Relaxed structures: InAs/Al0.5625Ga0.4375As0.3125Sb0.6875 on InAs(001)

Each layer is strained to the substrate's lattice, and an alloy is one quasirandom cell.

A superlattice of the two layers (Al13As33Ga11In24Sb15), relaxed in r2SCAN:
96
Lattice="8.6069 0 0 0 8.6069 0 0 0 35.9535" pbc="T T T"
In 0.026 0.088 0.702
In 8.603 4.205 0.652
In 4.303 4.277 0.731
In 4.267 0.028 0.782
As 6.471 0.027 2.238
As 2.128 4.276 2.23
As 6.473 4.274 2.231
As 2.125 0.028 2.296
In 6.474 6.453 3.744
In 2.147 2.169 3.82
In 6.454 2.151 3.8
In 2.126 6.439 3.763
As 4.305 2.156 5.329
As 8.599 2.157 5.336
As 4.305 6.451 5.271
As 8.599 6.451 5.313
In 4.303 4.318 6.838
In 4.301 8.593 6.832
In 8.605 8.602 6.848
In 8.602 4.309 6.856
As 2.154 4.308 8.375
As 6.449 4.309 8.374
As 2.154 8.602 8.374
As 6.449 8.602 8.372
In 2.153 2.152 9.905
In 6.453 2.154 9.898
In 2.152 6.455 9.911
In 6.453 6.454 9.905
As 4.308 2.157 11.434
As 8.602 2.157 11.436
As 4.307 6.451 11.437
As 8.602 6.451 11.434
In 4.318 0 12.956
In 4.306 4.304 12.975
In 8.605 4.308 12.977
In 8.59 8.603 12.959
As 2.155 4.309 14.506
As 6.453 4.309 14.517
As 2.153 8.602 14.452
As 6.452 8.602 14.514
In 2.146 2.125 15.991
In 6.461 2.153 16.04
In 2.165 6.483 16.013
In 6.446 6.455 16.062
As 4.279 2.137 17.545
As 0.025 2.134 17.556
As 0.027 6.477 17.57
As 4.28 6.468 17.607
Ga 0.087 4.3 18.831
Al 0.016 0.011 18.892
Ga 4.289 0.033 18.919
Ga 4.208 4.268 18.867
As 6.476 0.034 20.241
As 2.136 0.022 20.254
As 2.132 4.277 20.26
Sb 6.468 4.285 20.268
Al 2.147 6.459 21.536
Al 6.46 6.578 21.618
Al 6.551 2.045 21.72
Ga 2.086 2.14 21.658
As 0.022 2.129 23.114
Sb 0.023 6.469 23.12
Sb 4.282 6.468 23.119
Sb 4.293 2.141 23.179
Al 0.005 4.191 24.543
Al 0.021 0.105 24.574
Ga 4.301 4.331 24.678
Al 4.287 8.579 24.714
Sb 2.119 4.307 26.179
Sb 6.493 4.313 26.166
Sb 2.109 8.603 26.197
Sb 6.501 8.597 26.187
Ga 2.15 2.145 27.694
Al 6.46 2.16 27.709
Al 6.591 6.448 27.785
Ga 2.039 6.466 27.755
Sb 0.024 2.149 29.228
Sb 4.281 2.146 29.23
As 0.027 6.468 29.234
Sb 4.284 6.458 29.22
Ga 0.086 4.397 30.639
Ga 4.192 4.296 30.743
Al 0.018 8.511 30.701
Ga 4.291 0.005 30.78
As 2.105 4.308 32.112
Sb 6.479 4.311 32.116
As 2.12 8.595 32.094
As 6.495 8.604 32.081
Al 2.146 6.462 33.424
Al 6.585 2.035 33.537
Ga 2.039 2.134 33.479
Al 6.452 6.58 33.509
Sb 4.29 2.128 34.917
As 0.017 2.121 34.956
Sb 0.019 6.474 34.987
Sb 4.276 6.479 34.991
